Relaxed structures from a DFT study of one added water molecule (whole or as two hydroxyls) in amorphous In-Ga-Zn oxide (In:Ga:Zn = 3:1:2)

They can include metastable forms and reference structures, such as a clean host or a free molecule. Learned potentials proposed many of the starting structures, and made any amorphous part.

A periodic cell (Ga12H2In36O97Zn24), relaxed in r2SCAN:
171
Lattice="12.8724 0 0 0 12.8724 0 0 0 12.8724" pbc="T T T"
O 0.771 3.081 0.131
O 8.329 9.435 0.082
O 4.555 2.263 0.177
O 8.857 5.125 0.223
H 7.487 2.807 0.315
Zn 8.205 11.376 0.45
In 1.756 7.658 0.471
O 3.549 10.454 0.514
In 2.22 11.954 0.6
Zn 2.397 2.095 0.716
Ga 11.895 2.625 0.745
O 11.851 4.736 1.005
In 11.43 11.988 1
In 5.788 0.914 1.144
Ga 7.135 5.334 1.115
O 7.479 7.154 1.333
Ga 4.991 7.531 1.429
Ga 11.89 8.598 1.417
O 12.392 0.909 1.462
In 4.67 3.978 1.544
O 10.437 7.452 1.546
Ga 0.941 4.627 1.573
O 6.908 3.639 1.773
Zn 10.064 4.848 1.759
O 3.217 7.426 1.819
O 2.657 3.808 1.918
O 2.321 0.543 2.124
O 0.732 8.738 2.132
In 7.589 9.128 2.105
O 11.324 10.205 2.112
O 10.497 2.859 2.157
O 5.446 5.859 2.196
Zn 4.333 10.507 2.222
O 7.935 11.156 2.323
O 7.485 1.079 2.382
O 5.553 8.962 2.51
O 5.014 12.34 2.555
Zn 9.32 1.466 2.737
H 9.492 11.938 2.767
O 10.215 12.61 2.825
O 4.909 2.26 2.887
O 0.382 3.196 2.971
O 0.986 5.96 2.982
O 9.051 5.396 3.264
In 0.589 0.888 3.43
In 2.089 8.002 3.523
In 9.748 7.307 3.64
In 3.75 0.788 3.73
In 6.804 2.736 3.69
Ga 11.574 3.098 3.657
O 3.258 9.935 3.722
In 6.856 12.332 3.678
O 8.597 8.981 3.914
Zn 2.312 3.827 4.056
In 12.2 9.932 4.088
Zn 5.528 5.86 4.176
O 0.57 11.763 4.211
O 11.638 7.769 4.263
O 8.811 2.449 4.584
O 11.707 1.511 4.668
O 2.177 1.883 4.692
O 4.04 4.63 4.682
In 4.99 8.991 4.696
In 12.74 5.983 4.752
O 3.591 7.341 4.79
O 6.412 10.627 4.92
O 11.232 4.346 4.956
O 6.3 7.397 5.026
Zn 10.55 12.678 4.959
O 6.404 1.068 5.107
O 6.768 4.376 5.051
Ga 8.447 10.389 5.108
O 8.506 12.286 5.062
In 8.907 4.626 5.226
O 0.978 9.042 5.174
O 10.602 10.725 5.249
In 2.202 10.851 5.359
O 3.586 12.571 5.536
O 1.609 5.065 5.649
O 9.284 6.704 5.739
Ga 8.111 1.202 5.932
Ga 3.203 5.997 5.974
Zn 5.178 3.811 6.07
Zn 5.218 11.62 6.246
O 4.031 10.032 6.396
In 11.009 2.63 6.521
O 9.873 0.913 6.639
In 7.575 7.52 6.611
In 2.718 1.353 6.75
O 12.637 6.581 6.799
O 8.392 9.608 6.823
Zn 10.782 7.136 6.856
O 4.581 2.387 7.148
O 9.394 3.974 7.198
Zn 10.266 10.328 7.172
O 4.439 5.341 7.251
In 0.667 8.532 7.287
O 0.483 0.879 7.442
O 2.558 7.389 7.446
O 1.326 10.732 7.387
Zn 0.94 5.138 7.565
Zn 4.158 8.588 7.638
O 11.403 8.872 7.617
O 7.595 1.981 7.694
O 12.335 3.758 7.696
O 2.114 3.121 7.796
O 6.21 11.985 7.846
O 7.394 5.787 8.016
O 6.112 8.328 7.951
In 5.732 1.141 8.339
Ga 0.561 2.416 8.437
Ga 7.735 3.85 8.393
O 10.695 11.756 8.359
In 12.724 12.002 8.385
O 3.357 0.339 8.546
Zn 9.391 0.841 8.543
Zn 5.629 6.371 8.535
In 7.098 10.207 8.549
O 10.188 6.554 8.666
In 3.73 4.109 8.832
In 2.926 11.202 8.94
In 10.781 4.526 9.019
O 10.636 2.299 9.073
O 6 3.71 9.303
O 1.83 5.272 9.377
O 3.535 9.241 9.367
O 0.45 8.212 9.49
Zn 8.501 6.328 9.694
In 2.441 7.301 9.698
In 11.002 8.262 9.659
O 8.832 9.733 9.705
O 8.816 4.319 9.935
O 4.376 6.3 9.974
O 1.084 11.396 9.998
O 8.575 0.035 10.06
O 0.469 2.206 10.247
O 5.461 1.127 10.406
O 6.15 10.259 10.523
In 10.067 11.45 10.455
O 11.744 0.056 10.584
Zn 3.42 0.946 10.566
Ga 11.499 1.869 10.617
O 12.13 4.674 10.646
O 3.353 3.145 10.668
O 11.355 9.905 10.846
O 3.844 11.672 10.845
Zn 5.774 12.138 10.994
In 1.327 4.024 11.111
O 7.508 7.181 11.06
Zn 7.572 9.156 11.174
In 0.494 9.684 11.186
In 5.54 3.121 11.3
O 10.388 6.991 11.287
Zn 0.635 12.844 11.303
Zn 5.643 6.533 11.436
In 4.202 9.646 11.469
O 2.3 8.551 11.558
Zn 8.358 0.746 11.813
Zn 9.156 3.753 11.761
O 2.216 0.699 12.122
O 7.603 2.518 12.239
O 10.687 2.485 12.152
In 12.003 6.039 12.2
O 5.783 4.905 12.548
O 5.112 8.045 12.539
O 12.623 8.084 12.637
O 9.771 12.225 12.561
O 6.786 12.571 12.623
O 1.281 5.668 12.724
In 9.008 7.34 12.763
O 0.356 11.305 12.775

A periodic cell (Ga12H2In36O97Zn24), relaxed in HSE06:
171
Lattice="12.8724 0 0 0 12.8724 0 0 0 12.8724" pbc="T T T"
O 0.759 3.089 0.131
O 8.303 9.419 0.09
O 4.591 2.252 0.178
O 8.85 5.127 0.224
H 7.485 2.799 0.295
In 1.751 7.65 0.46
O 3.564 10.484 0.513
Zn 8.21 11.362 0.455
In 2.231 11.964 0.577
Zn 2.379 2.092 0.723
Ga 11.898 2.621 0.76
O 11.851 4.753 1.025
In 11.433 11.988 1.002
Ga 7.116 5.331 1.086
In 5.801 0.906 1.152
O 7.466 7.143 1.327
Ga 4.978 7.526 1.423
Ga 11.891 8.593 1.421
O 12.386 0.9 1.472
In 4.678 3.957 1.539
Ga 0.943 4.621 1.575
O 10.415 7.487 1.552
O 6.902 3.649 1.78
Zn 10.046 4.834 1.76
O 3.207 7.44 1.809
O 2.668 3.799 1.895
O 2.318 0.525 2.122
O 0.734 8.671 2.12
In 7.583 9.116 2.109
O 11.384 10.217 2.121
O 10.508 2.861 2.164
O 5.426 5.849 2.178
Zn 4.343 10.513 2.224
O 7.929 11.141 2.328
O 7.491 1.081 2.378
O 5.553 8.951 2.503
O 5.028 12.351 2.562
Zn 9.33 1.465 2.75
H 9.489 11.94 2.769
O 10.211 12.604 2.826
O 4.912 2.258 2.896
O 0.386 3.168 2.951
O 1.019 5.908 3.021
O 9.089 5.411 3.292
In 0.595 0.878 3.436
In 2.097 8.008 3.516
In 3.747 0.791 3.721
In 6.808 2.73 3.684
Ga 11.591 3.091 3.658
In 9.763 7.317 3.651
O 3.257 9.931 3.715
In 6.872 12.332 3.675
O 8.595 8.974 3.91
Zn 2.307 3.839 4.049
In 12.199 9.939 4.104
Zn 5.546 5.845 4.16
O 11.653 7.759 4.25
O 0.575 11.765 4.224
O 8.814 2.461 4.58
O 11.714 1.511 4.671
O 2.182 1.879 4.686
O 4.035 4.649 4.685
In 4.984 8.989 4.685
In 12.747 5.979 4.757
O 3.564 7.361 4.809
O 6.412 10.627 4.903
O 11.253 4.337 4.955
O 6.766 4.363 5.042
O 6.276 7.395 5.037
Zn 10.549 12.67 4.974
O 6.436 1.065 5.087
Ga 8.44 10.385 5.107
O 8.514 12.277 5.068
In 8.897 4.635 5.228
O 0.973 9.052 5.165
O 10.609 10.713 5.261
In 2.209 10.847 5.35
O 3.576 12.569 5.516
O 1.61 5.064 5.672
O 9.271 6.712 5.752
Ga 8.122 1.214 5.924
Ga 3.204 5.989 5.963
Zn 5.157 3.807 6.072
Zn 5.213 11.62 6.229
O 4.036 10.027 6.365
In 11.003 2.654 6.502
O 9.876 0.939 6.641
In 7.562 7.537 6.601
In 2.731 1.35 6.749
O 12.637 6.584 6.788
O 8.378 9.607 6.818
Zn 10.775 7.119 6.873
O 4.606 2.319 7.081
O 9.394 3.98 7.186
Zn 10.26 10.3 7.19
O 4.42 5.33 7.259
In 0.668 8.528 7.272
O 1.338 10.716 7.382
O 0.519 0.873 7.454
O 2.545 7.399 7.462
Zn 0.932 5.142 7.571
Zn 4.138 8.616 7.637
O 11.411 8.851 7.632
O 7.595 1.993 7.696
O 12.338 3.739 7.699
O 2.151 3.112 7.826
O 6.189 11.987 7.844
O 6.102 8.339 7.939
O 7.399 5.8 8.018
In 5.734 1.145 8.331
O 10.739 11.742 8.344
In 12.748 11.989 8.348
Ga 0.584 2.414 8.436
Ga 7.729 3.864 8.398
O 3.336 0.326 8.548
Zn 9.373 0.899 8.547
Zn 5.626 6.384 8.51
In 7.068 10.22 8.551
O 10.223 6.532 8.692
In 3.707 4.171 8.879
In 10.79 4.508 9.034
In 2.91 11.208 8.966
O 10.635 2.322 9.099
O 5.986 3.709 9.3
O 1.818 5.29 9.395
O 3.521 9.256 9.373
O 0.46 8.213 9.491
Zn 8.516 6.328 9.697
In 2.44 7.319 9.694
In 11.094 8.204 9.671
O 8.78 9.807 9.702
O 8.817 4.321 9.929
O 4.37 6.305 9.957
O 1.061 11.388 9.986
O 8.613 0.052 10.061
O 0.46 2.227 10.243
O 5.45 1.127 10.387
In 10.083 11.452 10.424
O 6.114 10.255 10.531
O 11.735 0.066 10.606
Zn 3.41 0.962 10.552
Ga 11.502 1.869 10.627
O 3.348 3.172 10.685
O 12.134 4.705 10.653
O 11.353 9.889 10.806
O 3.819 11.671 10.861
Zn 5.748 12.137 11.008
In 1.306 4.034 11.118
O 7.514 7.191 11.057
Zn 7.567 9.171 11.165
In 0.481 9.693 11.197
In 5.537 3.11 11.293
O 10.394 6.998 11.311
Zn 0.628 12.832 11.298
Zn 5.642 6.535 11.43
In 4.189 9.648 11.477
O 2.283 8.563 11.559
Zn 8.362 0.725 11.817
Zn 9.153 3.751 11.761
O 2.207 0.706 12.117
O 7.608 2.513 12.227
O 10.703 2.502 12.16
In 11.993 6.037 12.226
O 5.785 4.893 12.53
O 5.078 8.032 12.532
O 12.616 8.085 12.634
O 9.783 12.195 12.566
O 6.788 12.57 12.626
O 1.269 5.67 12.736
In 8.997 7.344 12.767
O 0.367 11.306 12.774

A periodic cell (Ga12H2In36O97Zn24), relaxed in r2SCAN:
171
Lattice="12.8724 0 0 0 12.8724 0 0 0 12.8724" pbc="T T T"
O 0.724 3.033 0.113
O 8.31 9.43 0.075
O 4.591 2.275 0.225
O 8.857 5.111 0.246
Zn 8.208 11.428 0.355
In 1.806 7.536 0.486
O 3.657 10.45 0.541
In 2.318 11.941 0.549
Zn 2.38 2.068 0.697
Ga 11.904 2.46 0.867
In 11.517 11.773 0.878
O 11.88 4.91 1.028
Ga 7.144 5.348 1.144
In 5.805 0.903 1.161
Zn 8.446 2.475 1.213
O 12.372 0.691 1.403
O 7.45 7.168 1.352
Ga 0.861 4.501 1.549
Ga 5.043 7.523 1.478
Ga 11.919 8.468 1.451
In 4.647 3.964 1.626
O 10.375 7.466 1.582
Zn 10.142 4.979 1.768
O 2.612 3.682 1.927
O 7.048 3.706 1.933
O 3.263 7.394 1.872
O 10.222 2.778 1.971
O 2.32 0.517 2.103
In 7.625 9.166 2.088
O 11.465 10.113 2.15
O 5.459 5.828 2.244
O 0.744 8.41 2.178
O 7.543 1.119 2.33
Zn 4.403 10.544 2.264
O 7.949 11.214 2.264
H 9.809 0.49 2.49
O 5.596 8.974 2.545
H 9.302 11.878 2.591
O 5.042 12.385 2.615
O 12.79 2.952 2.653
O 10.134 12.472 2.7
O 4.986 2.31 2.962
O 1.112 5.538 3.154
O 9.126 5.41 3.312
In 0.531 0.876 3.381
Ga 11.14 2.899 3.582
In 2.188 8.04 3.581
In 3.708 0.874 3.7
In 9.755 7.338 3.694
O 3.295 9.953 3.739
In 6.933 12.396 3.675
In 6.919 2.72 3.786
O 8.644 9.048 3.892
Zn 2.336 3.994 4.056
In 12.229 9.895 4.144
Zn 5.58 5.88 4.223
O 0.592 11.75 4.217
O 11.686 7.69 4.281
O 11.617 1.395 4.607
O 2.114 1.978 4.631
O 4.071 4.681 4.719
In 5.049 9.018 4.727
O 8.896 2.557 4.753
In 12.739 5.866 4.793
O 11.229 4.221 4.907
O 3.655 7.366 4.855
O 6.439 10.675 4.907
O 6.37 7.432 5.042
Zn 10.545 12.647 4.984
O 6.492 1.074 5.146
O 6.786 4.409 5.1
Ga 8.434 10.402 5.135
O 8.557 12.287 5.073
O 1.023 9.035 5.189
In 8.914 4.677 5.297
O 10.642 10.711 5.271
In 2.224 10.883 5.364
O 3.583 12.639 5.518
O 1.658 5.078 5.775
O 9.295 6.746 5.782
Ga 8.179 1.247 5.999
Zn 5.196 3.833 6.091
Ga 3.234 6.029 6.053
Zn 5.23 11.676 6.22
O 4.061 10.077 6.404
In 10.994 2.642 6.467
O 9.92 0.897 6.689
In 2.716 1.382 6.732
In 7.586 7.531 6.68
O 12.643 6.54 6.826
O 8.406 9.627 6.844
Zn 10.813 7.133 6.882
O 4.59 2.403 7.16
Zn 10.286 10.309 7.187
O 9.435 4.001 7.263
O 4.476 5.343 7.304
In 0.703 8.498 7.297
O 0.525 0.83 7.436
O 1.364 10.712 7.383
O 2.609 7.407 7.47
Zn 0.946 5.096 7.631
O 11.45 8.872 7.626
O 7.596 2.018 7.719
O 12.336 3.7 7.688
Zn 4.192 8.636 7.662
O 6.208 11.99 7.836
O 2.119 3.073 7.855
O 6.13 8.354 7.991
O 7.406 5.79 8.052
In 5.748 1.138 8.338
Ga 0.543 2.362 8.446
Ga 7.75 3.849 8.432
O 10.723 11.731 8.388
In 12.75 11.955 8.37
O 3.42 0.347 8.565
Zn 9.541 0.736 8.574
Zn 5.65 6.384 8.586
In 7.141 10.26 8.578
O 10.209 6.546 8.679
In 3.772 4.065 8.851
In 2.944 11.205 8.944
In 10.786 4.487 9.02
O 10.64 2.262 9.16
O 6.016 3.699 9.364
O 1.891 5.234 9.395
O 3.533 9.24 9.391
O 0.494 8.16 9.493
Zn 8.54 6.324 9.73
In 2.481 7.265 9.711
In 11.019 8.238 9.666
O 8.853 9.678 9.723
O 8.516 12.709 9.909
O 8.83 4.326 9.961
O 4.405 6.297 10.023
O 1.095 11.367 9.979
O 0.49 2.163 10.256
O 5.601 1.086 10.436
Zn 3.435 1.004 10.54
O 6.131 10.224 10.521
In 10.094 11.395 10.503
O 11.758 0.027 10.632
O 12.19 4.688 10.582
Ga 11.523 1.843 10.695
O 3.41 3.092 10.689
O 11.424 9.866 10.827
O 3.768 11.634 10.895
Zn 5.645 12.051 11.034
In 1.347 3.978 11.114
O 7.506 7.155 11.083
Zn 7.562 9.127 11.172
In 0.554 9.621 11.179
Zn 7.804 0.811 11.306
O 10.381 6.979 11.299
Zn 0.671 12.806 11.287
In 5.626 3.125 11.38
Zn 5.657 6.505 11.488
In 4.207 9.584 11.491
O 2.339 8.478 11.591
Zn 9.16 3.709 11.759
O 2.244 0.701 12.103
In 12.036 6.023 12.144
O 7.671 2.442 12.23
O 10.761 2.535 12.202
O 9.872 11.998 12.537
O 5.795 4.889 12.633
O 5.127 8.015 12.581
O 12.658 8.035 12.649
O 6.715 12.524 12.602
O 1.336 5.585 12.711
O 0.49 11.192 12.741
In 8.996 7.333 12.77

A periodic cell (Ga12H2In36O97Zn24), relaxed in HSE06:
171
Lattice="12.8724 0 0 0 12.8724 0 0 0 12.8724" pbc="T T T"
O 0.685 3.034 0.104
O 8.28 9.414 0.084
O 4.637 2.266 0.215
O 8.852 5.12 0.247
Zn 8.212 11.416 0.355
In 1.81 7.496 0.476
O 3.681 10.485 0.539
In 2.333 11.95 0.529
Zn 2.343 2.063 0.698
Ga 11.896 2.411 0.871
In 11.539 11.736 0.89
O 11.886 4.98 1.066
Ga 7.13 5.346 1.127
In 5.821 0.894 1.157
Zn 8.44 2.484 1.215
O 7.427 7.163 1.345
O 12.361 0.654 1.418
Ga 0.843 4.475 1.545
Ga 5.053 7.525 1.473
Ga 11.93 8.438 1.47
In 4.649 3.948 1.607
O 10.342 7.517 1.595
Zn 10.129 4.972 1.768
O 2.62 3.673 1.873
O 7.056 3.719 1.944
O 3.271 7.441 1.858
O 10.226 2.787 1.972
O 2.314 0.499 2.102
In 7.628 9.159 2.094
O 5.435 5.816 2.228
O 0.741 8.258 2.181
O 11.564 10.1 2.176
O 7.537 1.127 2.329
Zn 4.433 10.557 2.259
O 7.938 11.208 2.265
H 9.827 0.462 2.485
O 5.606 8.972 2.548
O 12.786 2.909 2.628
H 9.294 11.865 2.588
O 5.058 12.406 2.617
O 10.129 12.441 2.698
O 4.978 2.322 2.968
O 1.099 5.431 3.175
O 9.146 5.433 3.331
In 0.531 0.859 3.392
Ga 11.159 2.896 3.573
In 2.219 8.111 3.563
In 3.704 0.88 3.687
In 9.765 7.35 3.709
O 3.305 9.984 3.733
In 6.949 12.404 3.675
In 6.91 2.722 3.78
O 8.646 9.051 3.892
Zn 2.329 3.992 4.061
Zn 5.581 5.871 4.207
In 12.221 9.91 4.186
O 0.599 11.758 4.246
O 11.688 7.686 4.296
O 11.611 1.396 4.606
O 2.116 1.968 4.624
O 4.059 4.701 4.729
In 5.052 9.021 4.722
O 8.88 2.579 4.759
In 12.751 5.868 4.786
O 11.239 4.219 4.889
O 3.631 7.394 4.857
O 6.437 10.68 4.893
Zn 10.526 12.653 5.006
O 6.505 1.078 5.132
O 6.775 4.402 5.092
O 6.346 7.431 5.054
Ga 8.422 10.403 5.139
O 8.552 12.28 5.079
O 1.027 9.057 5.178
In 8.893 4.691 5.29
O 10.648 10.714 5.3
In 2.233 10.894 5.37
O 3.579 12.652 5.509
O 1.66 5.097 5.79
O 9.276 6.754 5.793
Ga 8.165 1.288 6.011
Ga 3.233 6.041 6.044
Zn 5.177 3.84 6.096
Zn 5.231 11.678 6.207
In 10.963 2.677 6.439
O 4.069 10.077 6.376
O 9.902 0.933 6.687
In 2.717 1.374 6.737
In 7.568 7.542 6.675
O 12.645 6.542 6.811
O 8.392 9.626 6.842
Zn 10.81 7.124 6.885
O 4.58 2.395 7.166
O 9.433 4.018 7.249
Zn 10.272 10.279 7.218
O 4.452 5.34 7.315
In 0.714 8.486 7.28
O 1.382 10.693 7.385
O 0.556 0.801 7.457
O 2.608 7.422 7.477
Zn 0.939 5.088 7.629
O 11.469 8.859 7.633
O 7.547 2.07 7.695
O 12.325 3.68 7.675
Zn 4.179 8.667 7.668
O 6.199 11.995 7.834
O 2.11 3.055 7.855
O 6.12 8.365 7.981
O 7.409 5.809 8.055
In 5.745 1.136 8.329
In 12.773 11.919 8.345
Ga 0.529 2.347 8.436
Ga 7.738 3.869 8.433
O 10.757 11.731 8.379
O 3.421 0.335 8.568
Zn 9.633 0.703 8.579
Zn 5.64 6.376 8.578
In 7.109 10.264 8.58
O 10.246 6.528 8.695
In 3.752 4.053 8.846
In 10.789 4.467 9.02
In 2.934 11.217 8.977
O 10.655 2.272 9.175
O 6.003 3.736 9.378
O 1.897 5.233 9.395
O 3.517 9.262 9.4
O 0.515 8.143 9.492
Zn 8.561 6.33 9.729
In 2.494 7.265 9.706
In 11.139 8.161 9.669
O 8.797 9.751 9.724
O 8.836 4.329 9.947
O 8.575 12.744 9.924
O 4.406 6.339 10.025
O 1.08 11.356 9.976
O 0.48 2.179 10.248
O 5.62 1.09 10.418
Zn 3.431 1.022 10.54
O 6.094 10.222 10.525
In 10.101 11.374 10.503
O 12.187 4.714 10.58
O 11.741 0.034 10.665
Ga 11.526 1.844 10.709
O 3.406 3.097 10.684
O 11.447 9.848 10.752
O 3.751 11.642 10.917
Zn 5.631 12.051 11.045
In 1.329 3.984 11.103
O 7.521 7.162 11.083
Zn 7.547 9.138 11.167
In 0.557 9.616 11.194
Zn 7.784 0.828 11.284
O 10.393 6.991 11.32
Zn 0.658 12.788 11.287
In 5.629 3.131 11.373
Zn 5.664 6.517 11.489
In 4.194 9.584 11.5
O 2.331 8.474 11.598
Zn 9.154 3.718 11.752
O 2.229 0.706 12.102
O 7.675 2.458 12.223
O 10.763 2.54 12.211
In 12.031 6.018 12.161
O 5.794 4.886 12.624
O 5.119 8.022 12.579
O 9.909 11.898 12.552
O 6.73 12.532 12.595
O 1.329 5.568 12.697
O 12.659 8.037 12.652
O 0.51 11.184 12.741
In 8.989 7.34 12.774

A periodic cell (Ga12In36O96Zn24), relaxed in r2SCAN:
168
Lattice="12.8724 0 0 0 12.8724 0 0 0 12.8724" pbc="T T T"
O 0.67 3.028 0.135
O 8.299 9.372 0.073
O 4.638 2.257 0.224
O 8.878 5.118 0.243
In 2.505 11.943 0.347
In 11.562 11.875 0.433
In 1.746 7.6 0.477
Zn 8.153 11.325 0.45
O 3.735 10.377 0.569
Zn 2.35 2.072 0.687
Ga 11.859 2.455 0.923
O 11.892 5.006 1.095
Ga 7.145 5.311 1.116
In 5.807 0.848 1.157
Zn 8.473 2.427 1.24
O 7.46 7.108 1.352
Ga 11.862 8.65 1.352
O 12.14 0.663 1.487
Ga 4.96 7.471 1.475
In 4.651 3.915 1.617
Ga 0.847 4.517 1.565
O 10.361 7.608 1.589
Zn 10.131 4.954 1.79
O 2.599 3.678 1.907
O 7.073 3.693 1.94
O 3.175 7.354 1.857
O 2.305 0.5 1.998
O 10.201 2.868 1.988
O 11.456 10.351 1.952
In 7.599 9.051 2.118
O 5.422 5.788 2.219
O 0.651 8.565 2.234
O 7.616 11.08 2.215
O 7.532 1.107 2.322
Zn 4.484 10.534 2.284
O 5.56 8.862 2.566
O 5.028 12.391 2.641
O 12.752 2.926 2.672
O 4.98 2.311 2.997
O 1.135 5.548 3.172
In 0.516 0.842 3.313
O 9.168 5.445 3.347
In 3.664 0.851 3.643
Ga 11.07 2.83 3.619
In 2.155 8.01 3.575
In 7.002 12.393 3.644
In 9.832 7.36 3.707
O 3.319 9.909 3.711
In 6.925 2.706 3.785
O 8.694 9.061 3.902
Zn 2.352 3.974 4.049
In 12.358 9.937 3.965
Zn 5.601 5.853 4.205
O 0.703 11.762 4.158
O 11.734 7.689 4.339
O 11.621 1.334 4.612
O 2.111 1.973 4.598
O 8.969 2.564 4.717
O 4.083 4.673 4.725
In 5.04 8.98 4.722
In 12.742 5.835 4.804
O 3.643 7.338 4.846
O 11.261 4.175 4.938
O 6.428 10.683 4.914
O 6.386 7.41 5.036
O 8.706 12.209 4.969
O 6.614 1.031 5.143
O 6.819 4.385 5.109
Ga 8.323 10.38 5.119
Zn 10.661 12.602 5.143
O 1.061 9.032 5.165
In 8.954 4.676 5.311
O 10.983 10.746 5.333
In 2.291 10.864 5.315
O 3.599 12.637 5.491
O 1.664 5.04 5.797
O 9.321 6.746 5.803
Ga 8.27 1.253 5.958
Ga 3.242 6 6.043
Zn 5.204 3.822 6.098
Zn 5.231 11.702 6.212
O 4.107 10.064 6.377
In 11.079 2.62 6.493
O 9.948 0.892 6.736
In 2.753 1.401 6.693
In 7.609 7.53 6.667
O 12.657 6.529 6.838
O 8.435 9.65 6.832
Zn 10.83 7.129 6.912
O 4.663 2.293 7.032
Zn 10.327 10.299 7.13
In 0.702 8.489 7.247
O 0.509 0.899 7.342
O 9.479 3.979 7.28
O 4.49 5.327 7.307
O 1.454 10.671 7.324
O 2.612 7.398 7.474
Zn 0.957 5.111 7.649
Zn 4.181 8.645 7.645
O 7.67 2.011 7.731
O 12.376 3.688 7.746
O 11.454 8.863 7.666
O 6.205 12.004 7.837
O 2.209 3.056 7.926
O 7.417 5.787 8.049
O 6.145 8.362 7.967
In 12.819 11.909 8.077
In 5.792 1.17 8.34
Ga 7.764 3.87 8.433
O 10.83 11.71 8.384
Ga 0.61 2.355 8.465
Zn 5.664 6.432 8.55
O 3.345 0.347 8.564
Zn 9.357 0.944 8.611
In 7.14 10.274 8.57
O 10.241 6.541 8.712
In 3.776 4.2 8.956
In 2.951 11.219 8.99
In 10.805 4.477 9.052
O 10.665 2.236 9.239
O 6.028 3.632 9.346
O 1.85 5.276 9.421
O 3.554 9.249 9.382
O 0.493 8.228 9.48
Zn 8.562 6.333 9.728
In 2.465 7.299 9.71
In 11.007 8.283 9.701
O 8.868 9.67 9.694
O 1.01 11.449 9.847
O 8.506 12.729 9.9
O 8.832 4.329 9.966
O 4.409 6.274 9.985
O 0.482 2.091 10.267
O 5.448 1.082 10.399
Zn 3.406 1.162 10.448
In 10.091 11.411 10.396
O 6.139 10.247 10.512
O 12.186 4.663 10.632
O 3.377 3.187 10.744
Ga 11.517 1.832 10.79
O 11.38 9.903 10.956
O 3.712 11.562 10.992
Zn 5.619 12.092 11.026
Zn 0.768 0.026 11.131
O 11.712 0.034 11.146
O 7.504 7.161 11.058
In 0.567 9.687 11.113
In 1.33 3.988 11.151
Zn 7.577 9.14 11.163
O 10.398 6.998 11.311
In 5.739 3.026 11.389
Zn 5.68 6.445 11.465
In 4.251 9.536 11.505
Zn 8.201 0.609 11.62
O 2.335 8.497 11.572
Zn 9.148 3.716 11.771
O 2.3 0.781 12.034
O 7.746 2.362 12.235
In 12.032 6.036 12.175
O 10.738 2.588 12.253
O 9.629 12.111 12.456
O 5.855 4.833 12.588
O 5.09 7.918 12.572
O 12.662 8.082 12.628
O 0.633 11.211 12.639
O 6.695 12.501 12.586
O 1.318 5.609 12.721
In 9 7.323 12.778
